Relaxed structures: NiSn with Pt on 1 of 10 Ni sites

The cell and atoms relaxed within their starting symmetry. The learned potential PET-MAD chose the sites of any additives.

The crystal (Ni9PtSn10), relaxed in r2SCAN:
{"group": "P-1", "cell": {"a": 6.452, "b": 6.873, "c": 8.555, "alpha": 113.64, "beta": 92.25, "gamma": 90.0}, "sites": [["Ni", "1a", 0, 0, 0], ["Ni", "2i", 0.1, 0.2994, 0.599], ["Ni", "2i", 0.1962, 0.6044, 0.2059], ["Ni", "2i", 0.2992, 0.8995, 0.7992], ["Ni", "2i", 0.399, 0.2026, 0.4005], ["Pt", "1e", 0.5, 0.5, 0], ["Sn", "2i", 0.0484, 0.9839, 0.3009], ["Sn", "2i", 0.1392, 0.6195, 0.8979], ["Sn", "2i", 0.2496, 0.5839, 0.5018], ["Sn", "2i", 0.3466, 0.2078, 0.1029], ["Sn", "2i", 0.449, 0.1744, 0.6915]]}
